Relaxed structures: F-43m SiC(110) on I4/mmm Ba2PbO4(110)

6 cells of SiC(110) on 2 of Ba2PbO4(110), with [1-10] along [1-10]; the film is strained by +1.5% and −0.9% in the plane and −0.2% along its normal. The learned potential PET-MAD placed the film on the substrate, for up to three pairs of terminations. DFT then relaxed up to 6 Å on each side of the interface, with the rest of the substrate held and the rest of the film rigid, and the same atoms of each slab alone.

The interface (24 Ba, 72 C, 48 O, 12 Pb and 72 Si atoms), relaxed in r2SCAN+rVV10:
228
Lattice="6.0957 0 0 0 13.2447 0 0 0 50.4" pbc="T T F"
O 1.032 0.002 7.226
O 4.08 6.624 7.226
Pb 5.917 6.62 8.25
Pb 2.869 13.242 8.25
O 3.252 2.075 8.31
O 0.204 4.543 8.302
O 0.204 8.698 8.31
O 3.252 11.165 8.302
Ba 6.04 1.981 8.417
Ba 2.993 4.64 8.417
Ba 2.993 8.604 8.417
Ba 6.041 11.262 8.417
O 1.633 6.62 9.699
O 4.681 13.243 9.699
O 4.775 6.62 10.065
O 1.727 13.243 10.065
O 6.065 2.16 11.339
O 3.016 4.461 11.339
O 3.018 8.782 11.339
O 6.064 11.083 11.339
Ba 3.094 1.901 11.411
Ba 0.05 4.72 11.412
Pb 3.057 6.621 11.357
Ba 0.046 8.524 11.411
Ba 3.098 11.342 11.412
Pb 0.009 13.243 11.357
O 1.524 0 12.923
O 4.572 0 12.923
O 1.524 6.622 12.923
O 4.572 6.622 12.923
Pb 3.048 0 14.447
Ba 0 1.917 14.447
O 3.048 2.161 14.447
O 0 4.462 14.447
Ba 3.048 4.705 14.447
Pb 0 6.622 14.447
Ba 3.048 8.54 14.447
O 0 8.783 14.447
O 3.048 11.084 14.447
Ba 0 11.327 14.447
O 1.524 0 15.971
O 4.572 0 15.971
O 1.524 6.622 15.971
O 4.572 6.622 15.971
Pb 0 0 17.495
Ba 3.048 1.917 17.495
O 0 2.161 17.495
O 3.048 4.462 17.495
Ba 0 4.705 17.495
Pb 3.048 6.622 17.495
Ba 0 8.54 17.495
O 3.048 8.783 17.495
O 0 11.084 17.495
Ba 3.048 11.327 17.495
O 1.524 0 19.019
O 4.572 0 19.019
O 1.524 6.622 19.019
O 4.572 6.622 19.019
Ba 3.052 4.744 20.41
Ba 3.029 8.524 20.395
O 2.986 2.215 20.514
O 0.122 8.779 20.53
O 3.082 11.052 20.518
Ba 6.077 11.375 20.537
Pb 3.031 0.009 20.558
Ba 6.09 1.879 20.585
O 6.05 4.495 20.597
Pb 0.004 6.639 20.608
O 4.478 0.115 22.125
O 4.551 6.741 22.144
O 1.477 13.158 22.078
O 1.595 6.591 22.16
O 5.904 11.013 23.112
O 0.219 2.254 23.167
Ba 2.917 1.994 23.422
Ba 0.056 8.646 23.426
Ba 3.131 11.28 23.412
Ba 0.019 4.641 23.456
Pb 6.088 13.202 23.732
Pb 3.025 6.697 23.958
O 2.519 8.866 24.648
O 2.376 4.269 24.758
O 2.307 13.122 24.869
O 0.747 6.759 25.139
Si 2.424 9.429 26.213
Si 2.4 0.594 26.322
C 3.885 1.663 26.346
Si 2.38 4.861 26.282
C 0.819 5.97 26.285
Si 5.388 0.708 26.413
C 3.858 5.966 26.363
C 0.884 10.39 26.395
C 3.919 10.458 26.354
C 0.859 1.578 26.522
Si 5.423 9.598 26.628
Si 5.355 5.081 26.667
Si 3.877 2.712 27.83
Si 3.88 7.144 27.813
C 2.371 8.237 27.756
C 5.421 8.21 27.84
Si 0.874 11.591 27.796
Si 3.901 11.589 27.793
C 2.384 12.678 27.837
C 5.434 12.675 27.816
Si 0.856 2.756 27.889
C 2.364 3.839 27.855
C 5.409 3.814 27.946
Si 0.858 7.145 27.858
Si 2.373 9.366 29.336
Si 2.379 0.523 29.382
Si 5.42 0.534 29.379
C 0.854 1.631 29.42
C 3.894 1.639 29.4
Si 2.376 4.946 29.384
C 0.849 6.049 29.396
C 3.889 6.063 29.395
Si 5.422 9.375 29.405
C 0.851 10.475 29.374
C 3.899 10.474 29.374
Si 5.41 4.961 29.452
Si 0.854 2.739 30.933
Si 3.892 2.731 30.923
C 2.373 3.848 30.923
C 5.419 3.839 30.947
Si 0.854 7.159 30.923
Si 3.888 7.161 30.922
C 2.371 8.27 30.901
C 5.42 8.257 30.923
Si 0.852 11.566 30.914
Si 3.894 11.564 30.913
C 2.373 12.671 30.923
C 5.42 12.67 30.916
Si 2.372 0.532 32.457
Si 5.42 0.532 32.457
C 0.849 1.638 32.457
C 3.896 1.638 32.457
Si 2.372 4.947 32.457
Si 5.42 4.947 32.457
C 0.849 6.053 32.457
C 3.896 6.053 32.457
Si 2.372 9.362 32.457
Si 5.42 9.362 32.457
C 0.849 10.468 32.457
C 3.896 10.468 32.457
Si 0.848 2.74 33.991
Si 3.896 2.74 33.991
C 2.372 3.846 33.992
C 5.42 3.846 33.992
Si 0.848 7.154 33.991
Si 3.896 7.154 33.991
C 2.372 8.261 33.992
C 5.42 8.261 33.992
Si 0.848 11.569 33.991
Si 3.896 11.569 33.991
C 2.372 12.675 33.992
C 5.42 12.675 33.992
Si 2.372 0.532 35.526
Si 5.42 0.532 35.526
C 0.849 1.638 35.526
C 3.896 1.638 35.526
Si 2.372 4.947 35.526
Si 5.42 4.947 35.526
C 0.849 6.053 35.526
C 3.896 6.053 35.526
Si 2.372 9.362 35.526
Si 5.42 9.362 35.526
C 0.849 10.468 35.526
C 3.896 10.468 35.526
Si 0.848 2.74 37.06
Si 3.896 2.74 37.06
C 2.372 3.846 37.06
C 5.42 3.846 37.06
Si 0.848 7.154 37.06
Si 3.896 7.154 37.06
C 2.372 8.261 37.06
C 5.42 8.261 37.06
Si 0.848 11.569 37.06
Si 3.896 11.569 37.06
C 2.372 12.675 37.06
C 5.42 12.675 37.06
Si 2.373 0.529 38.593
Si 5.42 0.529 38.593
C 0.849 1.634 38.59
C 3.896 1.634 38.59
Si 2.373 4.944 38.593
Si 5.42 4.944 38.593
C 0.849 6.049 38.59
C 3.896 6.049 38.59
Si 2.373 9.359 38.593
Si 5.42 9.359 38.593
C 0.849 10.464 38.59
C 3.896 10.464 38.59
Si 0.85 2.743 40.101
Si 3.897 2.743 40.101
C 2.373 3.85 40.127
C 5.421 3.85 40.127
Si 0.85 7.158 40.101
Si 3.897 7.158 40.101
C 2.373 8.264 40.127
C 5.421 8.264 40.127
Si 0.85 11.572 40.101
Si 3.897 11.572 40.101
C 2.373 12.679 40.127
C 5.421 12.679 40.127
Si 2.371 0.531 41.705
Si 5.419 0.531 41.705
C 0.847 1.611 41.669
C 3.895 1.611 41.669
Si 2.371 4.946 41.705
Si 5.419 4.946 41.705
C 0.847 6.026 41.669
C 3.895 6.026 41.669
Si 2.371 9.361 41.705
Si 5.419 9.361 41.705
C 0.847 10.441 41.669
C 3.895 10.441 41.669
Si 0.846 2.966 42.923
Si 3.894 2.966 42.923
Si 0.846 7.381 42.923
Si 3.894 7.381 42.923
Si 0.846 11.795 42.923
Si 3.894 11.795 42.923
C 2.371 3.805 43.162
C 5.419 3.805 43.162
C 2.371 8.22 43.162
C 5.419 8.22 43.162
C 2.371 12.635 43.162
C 5.419 12.635 43.162

The strained slab of F-43m SiC(110) alone (72 C and 72 Si atoms), relaxed in r2SCAN+rVV10:
144
Lattice="6.0957 0 0 0 13.2447 0 0 0 30.24" pbc="T T F"
C 0.842 1.606 6.704
C 3.89 1.606 6.704
C 0.842 6.021 6.704
C 3.89 6.021 6.704
C 0.842 10.436 6.704
C 3.89 10.436 6.704
Si 2.366 0.743 6.931
Si 5.414 0.743 6.93
Si 2.366 5.158 6.93
Si 5.413 5.158 6.93
Si 2.366 9.573 6.93
Si 5.414 9.573 6.93
Si 0.842 2.741 8.161
Si 3.889 2.741 8.161
C 2.365 3.822 8.202
C 5.413 3.822 8.201
Si 0.841 7.156 8.161
Si 3.889 7.156 8.161
C 2.365 8.237 8.201
C 5.413 8.237 8.201
Si 0.842 11.571 8.161
Si 3.89 11.571 8.161
C 2.366 12.652 8.202
C 5.413 12.652 8.201
C 0.842 1.654 9.749
C 3.89 1.653 9.749
C 0.842 6.069 9.749
C 3.89 6.069 9.749
C 0.842 10.484 9.749
C 3.89 10.484 9.749
Si 2.366 0.547 9.764
Si 5.414 0.547 9.764
Si 2.366 4.962 9.764
Si 5.414 4.962 9.764
Si 2.366 9.377 9.764
Si 5.414 9.377 9.764
Si 0.842 2.742 11.281
Si 3.89 2.742 11.28
C 2.366 3.849 11.285
C 5.414 3.849 11.285
Si 0.842 7.157 11.28
Si 3.89 7.157 11.28
C 2.366 8.264 11.285
C 5.414 8.264 11.284
Si 0.842 11.572 11.281
Si 3.89 11.572 11.281
C 2.366 12.679 11.285
C 5.414 12.679 11.285
Si 2.366 0.539 12.819
Si 5.414 0.539 12.819
C 0.843 1.645 12.819
C 3.89 1.645 12.819
Si 2.366 4.954 12.819
Si 5.414 4.954 12.819
C 0.843 6.06 12.819
C 3.89 6.06 12.819
Si 2.366 9.368 12.819
Si 5.414 9.368 12.819
C 0.843 10.475 12.819
C 3.89 10.475 12.819
Si 0.842 2.746 14.353
Si 3.89 2.746 14.353
C 2.366 3.852 14.353
C 5.414 3.852 14.353
Si 0.842 7.161 14.353
Si 3.89 7.161 14.353
C 2.366 8.267 14.353
C 5.414 8.267 14.353
Si 0.842 11.576 14.353
Si 3.89 11.576 14.353
C 2.366 12.682 14.353
C 5.414 12.682 14.353
Si 2.366 0.539 15.888
Si 5.414 0.539 15.888
C 0.843 1.645 15.888
C 3.89 1.645 15.888
Si 2.366 4.954 15.888
Si 5.414 4.954 15.888
C 0.843 6.06 15.888
C 3.89 6.06 15.888
Si 2.366 9.368 15.888
Si 5.414 9.368 15.888
C 0.843 10.475 15.888
C 3.89 10.475 15.888
Si 0.842 2.746 17.422
Si 3.89 2.746 17.422
C 2.366 3.852 17.422
C 5.414 3.852 17.422
Si 0.842 7.161 17.422
Si 3.89 7.161 17.422
C 2.366 8.267 17.422
C 5.414 8.267 17.422
Si 0.842 11.576 17.422
Si 3.89 11.576 17.422
C 2.366 12.682 17.422
C 5.414 12.682 17.422
Si 2.366 0.536 18.954
Si 5.414 0.536 18.954
C 0.843 1.641 18.951
C 3.89 1.641 18.951
Si 2.366 4.951 18.954
Si 5.414 4.951 18.954
C 0.843 6.056 18.951
C 3.89 6.056 18.951
Si 2.366 9.366 18.954
Si 5.414 9.366 18.954
C 0.843 10.471 18.951
C 3.89 10.471 18.951
Si 0.843 2.749 20.463
Si 3.891 2.749 20.463
C 2.367 3.856 20.489
C 5.415 3.856 20.489
Si 0.843 7.164 20.463
Si 3.891 7.164 20.463
C 2.367 8.271 20.489
C 5.415 8.271 20.489
Si 0.843 11.579 20.463
Si 3.891 11.579 20.463
C 2.367 12.686 20.489
C 5.415 12.686 20.489
C 0.841 1.617 22.031
C 3.889 1.617 22.031
C 0.841 6.032 22.031
C 3.889 6.032 22.031
C 0.841 10.447 22.031
C 3.889 10.447 22.031
Si 2.365 0.538 22.066
Si 5.413 0.538 22.066
Si 2.365 4.953 22.066
Si 5.413 4.953 22.066
Si 2.365 9.368 22.066
Si 5.413 9.368 22.066
Si 0.84 2.972 23.285
Si 3.888 2.972 23.285
Si 0.84 7.387 23.285
Si 3.888 7.387 23.285
Si 0.84 11.802 23.285
Si 3.888 11.802 23.285
C 2.365 3.812 23.524
C 5.413 3.812 23.524
C 2.365 8.227 23.524
C 5.413 8.227 23.524
C 2.365 12.642 23.524
C 5.413 12.642 23.524
